Relaxed surfaces of K2Au3 (Immm)

Miller indices refer to the conventional cell with roughly a = 4.9 Å, b = 5.5 Å, c = 10.1 Å. A slab's termination, or an adsorbate's site, needn't be the most stable one. Unless it was free, the lattice is the bulk crystal's, which may come from another functional.

A (001) slab (9 Au and 6 K atoms), relaxed in PBEsol:
15
Lattice="4.8335 0 0 0 5.4421 0 0 0 29.5338" pbc="T T F"
K 2.417 0 7.903
Au 0 1.346 9.722
Au 0 4.096 9.722
Au 2.417 2.721 9.81
K 2.417 0 11.731
K 0 2.721 12.789
Au 0 0 14.767
Au 2.417 1.381 14.767
Au 2.417 4.061 14.767
K 0 2.721 16.745
K 2.417 0 17.803
Au 2.417 2.721 19.724
Au 0 1.346 19.812
Au 0 4.096 19.812
K 2.417 0 21.631

A (112) slab (15 Au and 10 K atoms), relaxed in PBEsol:
25
Lattice="6.2039 0 0 0.504 7.2613 0 0 0 28.7429" pbc="T T F"
K 0.907 5.348 7.951
Au 4.599 0.777 8.161
Au 4.553 3.373 8.646
K 1.557 1.639 8.784
Au 3.951 5.93 9.241
Au 2.72 4.024 10.731
K 4.708 1.296 11.255
Au 2.406 6.743 11.364
K 5.868 4.855 11.704
Au 1.583 2.092 12.178
Au 0.4 0.101 13.653
K 2.845 4.641 14.005
Au 6.255 2.783 14.371
K 3.461 0.926 14.738
Au 5.907 5.465 15.09
Au 4.723 3.475 16.565
K 0.439 0.711 17.039
Au 4.405 6.085 17.379
K 1.598 4.27 17.488
Au 3.586 1.543 18.012
Au 2.859 6.897 19.502
K 4.749 3.927 19.958
Au 1.753 2.193 20.097
Au 1.707 4.789 20.582
K 5.4 0.219 20.792
